Relaxed point defects in LuMg3 (I-43m)

Each is one defect in a periodic cell, named by the atoms that it adds and removes. Nearby atoms may have rearranged, and its site needn't be the most stable one. Unless it was free, the lattice is the bulk crystal's, which may come from another functional.

One interstitial H atom (HLu4Mg12), relaxed in r2SCAN with the lattice free:
17
Lattice="4.6148 4.6148 -4.6148 4.6148 4.6148 4.6148 4.6148 -4.6148 4.6148" pbc="T T T"
Mg 5.737 3.489 -1.138
Mg 5.748 1.117 1.116
Mg 3.494 3.489 1.128
Mg 8.109 3.478 1.116
Mg 5.737 5.732 1.128
Lu 1.2 1.195 1.194
Lu 8.031 8.026 1.194
Lu 5.815 3.411 3.41
Mg 5.737 -1.137 3.488
Mg 3.494 1.129 3.488
Mg 8.109 1.117 3.476
Mg 10.363 3.489 3.488
Mg 8.097 5.732 3.488
H 4.615 4.611 4.61
Mg 5.737 1.129 5.731
Mg 8.097 3.489 5.731
Lu 8.031 1.195 8.025
